Relaxed structures: Mn3N

In Mn3N, every N atom was replaced by O, P or As. Each began in the structure of Mn3N, and the atoms and the lattice relaxed within its symmetry.

Mn3N (P6322), spin-polarized, relaxed in PBEsol (VASP):
{"group": "P6_322", "cell": {"a": 4.514, "c": 4.264}, "sites": [["Mn", "6g", 0, 0.3191, 0], ["N", "2c", "1/3", "2/3", 0.25]]}

Mn3N (P6322), spin-polarized, relaxed in r2SCAN (GPAW) (doubtful):
{"group": "P6_322", "cell": {"a": 4.871, "c": 4.532}, "sites": [["Mn", "6g", 0, 0.3381, 0], ["N", "2c", "1/3", "2/3", 0.25]]}

Mn3O (P6322), spin-polarized, not the ground state, relaxed in PBEsol (VASP):
{"group": "P6_322", "cell": {"a": 4.592, "c": 4.255}, "sites": [["Mn", "6g", 0, 0.3065, 0], ["O", "2c", "1/3", "2/3", 0.25]]}

Mn3O (P6322), spin-polarized, not the ground state, relaxed in r2SCAN (GPAW) (doubtful):
{"group": "P6_322", "cell": {"a": 5.166, "c": 4.733}, "sites": [["Mn", "6g", 0, 0.3276, 0], ["O", "2c", "1/3", "2/3", 0.25]]}

Mn3O (P6322), spin-polarized, not the ground state, relaxed in rMS-RPBEl (VASP) (doubtful):
{"group": "P6_322", "cell": {"a": 5.163, "c": 4.701}, "sites": [["Mn", "6g", 0, 0.3298, 0], ["O", "2c", "1/3", "2/3", 0.25]]}

Mn3P (P6322), spin-polarized, not the ground state, unstable to distortion according to a learned potential, relaxed in PBEsol (VASP):
{"group": "P6_322", "cell": {"a": 5.223, "c": 4.299}, "sites": [["Mn", "6g", 0, 0.2689, 0], ["P", "2c", "1/3", "2/3", 0.25]]}

Mn3P (P6322), spin-polarized, not the ground state, unstable to distortion according to a learned potential, relaxed in r2SCAN (GPAW) (doubtful):
{"group": "P6_322", "cell": {"a": 5.402, "c": 4.752}, "sites": [["Mn", "6g", 0, 0.294, 0], ["P", "2c", "1/3", "2/3", 0.25]]}

Mn3P (P6322), spin-polarized, not the ground state, unstable to distortion according to a learned potential, relaxed in rMS-RPBEl (VASP):
{"group": "P6_322", "cell": {"a": 5.345, "c": 4.312}, "sites": [["Mn", "6g", 0, 0.2685, 0], ["P", "2c", "1/3", "2/3", 0.25]]}

Mn3As (P6322), spin-polarized, not the ground state, unstable to distortion according to a learned potential, relaxed in PBEsol (VASP):
{"group": "P6_322", "cell": {"a": 5.596, "c": 4.15}, "sites": [["As", "2c", "1/3", "2/3", 0.25], ["Mn", "6g", 0, 0.2507, 0]]}

Mn3As (P6322), spin-polarized, not the ground state, unstable to distortion according to a learned potential, relaxed in r2SCAN (GPAW) (doubtful):
{"group": "P6_322", "cell": {"a": 6.11, "c": 4.668}, "sites": [["As", "2c", "1/3", "2/3", 0.25], ["Mn", "6g", 0, 0.2683, 0]]}

Mn3As (P6322), spin-polarized, not the ground state, unstable to distortion according to a learned potential, relaxed in rMS-RPBEl (VASP):
{"group": "P6_322", "cell": {"a": 5.647, "c": 4.227}, "sites": [["As", "2c", "1/3", "2/3", 0.25], ["Mn", "6g", 0, 0.2511, 0]]}

Mn3O (P6322), held on the lattice of Mn3N, spin-polarized, relaxed in PBEsol (VASP):
{"group": "P6_322", "cell": {"a": 4.514, "c": 4.264}, "sites": [["Mn", "6g", 0, 0.3088, 0], ["O", "2c", "1/3", "2/3", 0.25]]}

Mn3O (P6322), held on the lattice of Mn3N, spin-polarized, relaxed in r2SCAN (GPAW) (doubtful):
{"group": "P6_322", "cell": {"a": 4.871, "c": 4.532}, "sites": [["Mn", "6g", 0, 0.3277, 0], ["O", "2c", "1/3", "2/3", 0.25]]}

Mn3O (P6322), held on the lattice of Mn3N, spin-polarized, relaxed in rMS-RPBEl (VASP) (doubtful):
{"group": "P6_322", "cell": {"a": 4.586, "c": 4.322}, "sites": [["Mn", "6g", 0, 0.3015, 0], ["O", "2c", "1/3", "2/3", 0.25]]}
